Relaxed surfaces of Sr2MnGeO6 (Fm-3m)

Miller indices refer to the conventional cell with roughly a = 7.6 Å. A slab's termination, or an adsorbate's site, needn't be the most stable one. Unless it was free, the lattice is the bulk crystal's, which may come from another functional.

A (211) slab (8 Ge, 8 Mn, 48 O and 16 Sr atoms), relaxed in r2SCAN+rVV10:
80
Lattice="5.3608 0 0 0 13.1312 0 0 0 27.7844" pbc="T T F"
O 0.129 3.091 7.307
O 0.07 9.737 7.351
Sr 0.079 5.323 8.367
Sr 0.051 11.993 8.432
O 2.755 5.287 8.576
Mn 0.072 8.674 8.604
O 2.732 11.888 8.604
Ge 0.052 2.103 8.66
O 4.02 1.104 9.061
O 1.428 7.625 9.124
O 4.09 7.617 9.137
O 1.347 1.025 9.182
Ge 2.753 6.473 9.901
O 0.072 9.967 9.946
Mn 2.745 13.039 9.928
O 0.054 3.317 10.009
Sr 2.745 9.832 10.043
Sr 2.74 3.28 10.071
O 1.374 5.492 10.826
O 4.106 5.488 10.845
O 4.159 12.119 10.795
O 1.437 12.054 10.871
O 2.747 7.668 11.48
Sr 0.079 1.078 11.648
O 2.762 1.14 11.589
Mn 0.065 4.412 11.609
Sr 0.068 7.618 11.591
Ge 0.072 10.969 11.581
O 1.408 3.282 12.342
O 1.38 9.821 12.286
O 4.07 9.866 12.256
O 4.095 3.286 12.352
Ge 2.754 2.19 13.093
Sr 2.749 5.477 13.099
Mn 2.747 8.739 13.062
Sr 2.756 12.058 13.117
O 0.073 5.477 13.154
O 0.063 12.005 13.16
O 4.099 7.675 13.847
O 1.414 1.081 13.928
O 4.101 1.096 13.927
O 1.425 7.656 13.859
O 2.748 3.277 14.626
O 2.749 9.881 14.62
Mn 0.068 0.015 14.718
Sr 0.07 3.277 14.682
Ge 0.073 6.564 14.687
Sr 0.075 9.827 14.664
O 1.41 5.466 15.435
O 4.084 5.474 15.432
O 1.397 12.023 15.519
O 4.067 12.06 15.5
Sr 2.759 7.676 16.134
Sr 2.749 1.136 16.189
Mn 2.746 4.341 16.172
O 0.076 7.614 16.191
Ge 2.753 10.916 16.2
O 0.072 1.086 16.301
O 1.434 3.263 16.943
O 4.062 3.264 16.947
O 4.11 9.827 16.918
O 1.471 9.77 16.976
Sr 0.061 5.473 17.71
Sr 0.066 12.053 17.738
O 2.742 5.436 17.772
O 2.75 11.919 17.834
Ge 0.071 2.281 17.88
Mn 0.066 8.846 17.853
O 1.404 1.136 18.65
O 4.035 7.727 18.609
O 4.103 1.131 18.65
O 1.348 7.652 18.708
Ge 2.736 6.65 19.121
Mn 2.749 0.081 19.176
O 0.071 3.467 19.204
O 0.061 9.997 19.177
Sr 2.733 9.892 19.347
Sr 2.762 3.431 19.413
O 2.745 12.149 20.428
O 2.804 5.663 20.475

A (210) slab (8 Ge, 8 Mn, 48 O and 16 Sr atoms), relaxed in r2SCAN+rVV10:
80
Lattice="7.5813 0 0 3.7906 8.4761 0 0 0 28.9618" pbc="T T F"
O 8.054 7.471 7.151
O 2.842 5.941 7.68
Sr 5.57 1.015 7.772
O 5.613 6.502 8.451
Mn 7.342 6.986 8.546
O 3.921 2.575 8.596
O 7.436 2.628 8.606
Ge 3.873 6.783 8.706
Sr 1.938 4.058 9.127
O 11.129 8.444 9.168
Sr 5.672 4.152 9.495
O 7.715 8.437 9.528
O 7.724 5.793 10.024
O 1.879 1.64 10.218
Ge 3.743 1.734 10.193
Mn 7.578 1.749 10.152
O 5.695 1.678 10.347
O 3.705 5.965 10.293
O 7.618 3.348 11.146
O 3.738 3.427 11.075
Sr 5.689 7.689 11.192
Sr 9.479 7.66 11.183
O 5.715 5.103 11.825
O 7.628 0.736 11.94
Ge 7.606 5.082 11.886
O 3.741 0.909 11.962
Mn 3.77 5.063 11.971
O 9.471 5.096 12.018
O 7.558 6.801 12.666
Sr 1.884 2.535 12.767
Sr 5.698 2.524 12.778
O 3.825 6.737 12.867
Mn 3.794 0.014 13.649
O 3.862 4.169 13.616
O 7.53 4.304 13.647
Ge 3.795 8.473 13.631
O 9.475 8.471 13.603
O 5.693 8.453 13.7
O 7.57 1.722 14.428
O 3.809 1.663 14.536
Sr 5.708 5.925 14.469
Sr 9.461 5.935 14.494
O 1.895 3.407 15.265
Ge 3.794 3.387 15.333
Mn 7.585 3.37 15.315
O 7.64 7.557 15.318
O 3.726 7.692 15.348
O 5.695 3.39 15.361
O 3.763 5.124 16.098
Sr 1.914 0.85 16.197
Sr 5.681 0.861 16.186
O 7.612 5.06 16.299
O 5.698 6.764 16.946
O 7.638 2.475 17.003
O 3.751 2.649 17.025
Mn 3.819 6.798 16.993
Ge 7.564 6.779 17.078
O 9.455 6.758 17.14
O 3.76 0.037 17.818
Sr 1.899 4.172 17.773
Sr 5.691 4.201 17.781
O 3.851 8.433 17.889
O 5.684 1.706 18.617
O 1.918 1.745 18.747
O 3.884 5.896 18.672
Mn 3.801 1.636 18.812
Ge 7.636 1.651 18.772
O 7.445 6.069 18.941
O 7.454 3.424 19.436
Sr 9.498 7.709 19.469
O 4.041 3.418 19.797
Sr 5.65 7.804 19.837
Ge 3.716 5.079 20.258
O 3.943 0.757 20.359
O 7.458 0.81 20.369
Mn 7.828 4.876 20.418
O 9.556 5.358 20.512
Sr 5.809 2.37 21.193
O 4.744 5.923 21.286
O 7.113 4.392 21.812

A (311) slab (10 Ge, 10 Mn, 60 O and 20 Sr atoms), relaxed in r2SCAN+rVV10 with the first 38 atoms held:
100
Lattice="9.2852 0 0 -3.0951 10.2651 0 0 0 26.8292" pbc="T T F"
O -0.004 1.402 11.699
Sr 4.643 1.4 11.7
O -0.776 3.962 11.699
O 3.867 3.965 11.705
O -1.552 6.535 11.699
Sr 3.095 6.532 11.7
O -2.323 9.094 11.699
O 2.319 9.098 11.705
Mn 1.548 0.467 12.272
Mn 0 5.599 12.272
O 2.323 2.104 12.845
O 6.966 2.1 12.839
O 1.552 4.663 12.845
Sr 6.19 4.666 12.843
O 0.776 7.237 12.845
O 5.418 7.233 12.839
O 0.004 9.796 12.845
Sr 4.643 9.799 12.843
Ge 3.095 3.733 13.415
Ge 1.548 8.865 13.415
O 0.772 0.233 13.991
O 5.414 0.229 13.985
Sr 0 2.8 13.986
O 4.638 2.802 13.985
O -0.776 5.365 13.991
O 3.867 5.361 13.985
Sr -1.548 7.932 13.986
O 3.091 7.935 13.985
Mn 6.19 1.866 14.558
Mn 4.643 6.999 14.558
Sr 3.095 0.933 15.129
O 7.742 0.931 15.131
O 2.323 3.5 15.124
O 6.966 3.504 15.131
Sr 1.548 6.066 15.129
O 6.194 6.063 15.131
O 0.776 8.633 15.124
O 5.418 8.636 15.131
O 6.747 7.717 6.795
Mn -1.261 7.844 7.82
O 0.136 6.47 7.981
O 1.772 1.618 8.17
Sr 4.749 7.018 8.246
O 5.589 4.442 8.349
O -0.525 9.336 8.284
O 4.049 9.679 8.325
Sr 6.247 1.912 8.354
Ge 3.119 0.882 8.923
O 2.897 5.12 8.926
Ge 1.573 6.245 8.965
Sr 0.062 0.123 9.308
O 4.716 0.143 9.265
O 2.381 7.749 9.312
O 3.963 2.549 9.387
O 8.434 2.587 9.426
O -2.259 7.593 9.377
Sr 7.714 5.05 9.498
Mn 4.726 4.157 9.872
Mn 3.201 9.407 9.852
Sr 1.597 3.201 10.399
O 0.768 5.791 10.508
O 5.338 5.904 10.518
O 4.684 8.418 10.514
O 2.363 0.643 10.585
O 6.93 0.727 10.584
O 6.166 3.311 10.619
Sr 0.049 8.459 10.675
Ge 7.775 2.327 11.114
Ge 6.186 7.476 11.122
Ge 9.247 0.006 15.715
Ge -1.543 5.122 15.707
O 0.808 1.605 16.245
O 5.375 1.69 16.244
Sr 4.593 4.139 16.154
O -1.523 9.287 16.21
O -0.041 4.18 16.315
O -0.695 6.694 16.311
O 3.874 6.807 16.321
Sr 3.045 9.397 16.43
Mn 1.441 3.192 16.978
Mn -0.084 8.442 16.957
Sr 6.214 7.548 17.331
O 0.679 10.049 17.443
O 5.493 10.011 17.403
Sr 7.675 2.21 17.521
O 2.261 4.849 17.517
O 6.902 5.006 17.452
O 3.021 2.19 17.564
Ge 4.619 1.451 17.906
Ge 3.07 6.353 17.864
O 1.746 7.479 17.905
Sr 1.49 0.421 18.475
O 0.593 2.919 18.504
O 5.17 3.262 18.545
O -0.947 8.156 18.48
Sr -0.106 5.58 18.584
O 5.966 0.715 18.658
O 4.508 6.127 18.847
Mn 5.905 4.754 19.009
O 7.182 4.881 20.034

A (110) slab (4 Ge, 4 Mn, 24 O and 8 Sr atoms), relaxed in r2SCAN+rVV10:
40
Lattice="5.3608 0 0 0 7.5813 0 0 0 26.1288" pbc="T T F"
O 4.01 3.791 7.896
O 1.556 0 7.994
Sr 2.76 1.918 8.921
Sr 2.76 5.664 8.921
O 0.036 1.872 9.043
O 0.036 5.71 9.043
Mn 0.279 0 9.129
Ge 5.228 3.791 9.14
O 1.48 3.791 10.078
O 3.849 0 10.22
O 4.145 3.791 10.609
O 1.178 0 10.661
Ge 2.734 0 11.696
O 2.665 1.902 11.714
Sr 5.36 1.896 11.74
Mn 2.664 3.791 11.742
O 2.665 5.68 11.714
Sr 5.36 5.685 11.74
O 4.189 0 12.915
O 1.164 3.791 12.91
O 1.516 0 13.22
O 3.852 3.791 13.214
Mn 0.016 0 14.387
O 0.015 1.889 14.415
Sr 2.681 1.895 14.389
Ge 5.307 3.791 14.433
O 0.015 5.692 14.415
Sr 2.681 5.687 14.389
O 3.896 0 15.52
O 1.502 3.791 15.468
O 4.191 3.791 15.908
O 1.2 0 16.052
Ge 2.813 0 16.989
Mn 2.401 3.791 17
O 2.644 1.919 17.086
O 2.644 5.662 17.086
Sr 5.281 1.873 17.207
Sr 5.281 5.708 17.207
O 1.124 3.791 18.135
O 4.031 0 18.233

A (310) slab (10 Ge, 10 Mn, 60 O and 20 Sr atoms), relaxed in r2SCAN+rVV10:
100
Lattice="7.5813 0 0 0 11.9871 0 0 0 27.3967" pbc="T T F"
O 3.791 4.498 7.514
O 0 10.459 7.774
O 1.626 5.757 8.018
O 5.955 5.757 8.018
Mn 3.791 5.933 8.309
Sr 1.808 0.026 8.427
Sr 5.773 0.026 8.427
Ge 0 6.217 8.455
O 0 1.801 8.873
O 3.791 1.784 8.882
O 3.791 7.809 8.858
O 0 7.865 8.988
Mn 0 9.672 9.324
Sr 1.921 3.575 9.432
Sr 5.661 3.575 9.432
O 1.954 9.701 9.459
O 5.628 9.701 9.459
Ge 3.791 9.465 9.598
O 3.791 11.369 9.85
O 0 5.346 10.078
O 3.791 5.41 10.052
O 0 11.411 10.171
Mn 3.791 1.221 10.606
Ge 0 1.249 10.652
O 1.906 1.194 10.68
O 5.675 1.194 10.68
Sr 1.879 7.255 10.735
Sr 5.703 7.255 10.735
O 0 3.009 11.272
O 3.791 3.018 11.257
O 3.791 9.001 11.336
O 0 8.966 11.365
Mn 0 4.793 11.902
O 1.91 4.788 11.856
Ge 3.791 4.8 11.918
O 5.671 4.788 11.856
Sr 1.87 10.786 11.896
Sr 5.711 10.786 11.896
O 3.791 0.537 12.499
O 0 0.668 12.487
O 0 6.564 12.503
O 3.791 6.575 12.458
Sr 1.909 2.383 13.077
Sr 5.673 2.383 13.077
Ge 0 8.404 13.112
O 1.905 8.369 13.114
O 5.676 8.369 13.114
Mn 3.791 8.374 13.153
O 0 4.186 13.699
O 3.791 4.202 13.696
O 3.791 10.143 13.717
O 0 10.232 13.677
Mn 0 0.014 14.242
O 1.885 0.019 14.28
O 5.696 0.019 14.28
Sr 1.882 6.005 14.318
Sr 5.699 6.005 14.318
Ge 3.791 11.971 14.283
O 0 1.812 14.937
O 3.791 1.824 14.892
O 3.791 7.72 14.908
O 0 7.851 14.895
Ge 0 3.588 15.478
O 1.88 3.599 15.538
Mn 3.791 3.594 15.493
O 5.701 3.599 15.538
Sr 1.921 9.589 15.499
Sr 5.661 9.589 15.499
O 3.791 11.408 16.029
O 0 5.37 16.137
O 3.791 5.379 16.122
O 0 11.372 16.058
Sr 1.912 1.132 16.661
Sr 5.669 1.132 16.661
Ge 3.791 7.139 16.744
O 1.884 7.193 16.714
O 5.697 7.193 16.714
Mn 0 7.167 16.789
O 3.791 8.964 17.224
O 0 2.978 17.343
O 3.791 3.041 17.317
O 0 9.006 17.545
Ge 0 10.91 17.796
O 1.837 10.673 17.935
O 5.744 10.673 17.935
Sr 1.87 4.813 17.963
Sr 5.711 4.813 17.963
Mn 3.791 10.703 18.071
O 3.791 0.523 18.406
O 0 0.578 18.535
O 0 6.604 18.513
O 3.791 6.587 18.522
Ge 3.791 2.17 18.94
Sr 1.982 8.362 18.968
Sr 5.599 8.362 18.968
Mn 0 2.455 19.086
O 2.165 2.63 19.377
O 5.417 2.63 19.377
O 3.791 9.916 19.62
O 0 3.892 19.879

A (100) slab (4 Ge, 4 Mn, 24 O and 8 Sr atoms, net moment 0.3 μB), relaxed in r2SCAN+rVV10 with the first 20 atoms held:
40
Lattice="5.3608 0 0 0 5.3608 0 0 0 28.6724" pbc="T T F"
Mn 0 0 11.491
O 1.344 1.344 11.491
O 4.017 1.344 11.491
Ge 2.68 2.68 11.491
O 1.344 4.017 11.491
O 4.017 4.017 11.491
O 0 0 13.391
Sr 2.68 0 13.386
Sr 0 2.68 13.386
O 2.68 2.68 13.381
Ge 0 0 15.281
O 1.337 1.337 15.281
O 4.024 1.337 15.281
Mn 2.68 2.68 15.281
O 1.337 4.024 15.281
O 4.024 4.024 15.281
O 0 0 17.172
Sr 2.68 0 17.177
Sr 0 2.68 17.177
O 2.68 2.68 17.182
O 1.326 1.326 7.67
O 4.035 1.326 7.67
Mn 2.68 2.68 7.748
O 1.326 4.035 7.67
O 4.035 4.035 7.67
Ge 0 0 7.783
Sr 2.68 0 9.515
Sr 0 2.68 9.515
O 0 0 9.62
O 2.68 2.68 9.566
Mn 0 0 19.113
O 1.341 1.341 19.091
O 4.02 1.341 19.091
Ge 2.68 2.68 19.113
O 1.341 4.02 19.091
O 4.02 4.02 19.091
Sr 2.68 0 20.833
Sr 0 2.68 20.833
O 0 0 20.989
O 2.68 2.68 20.991
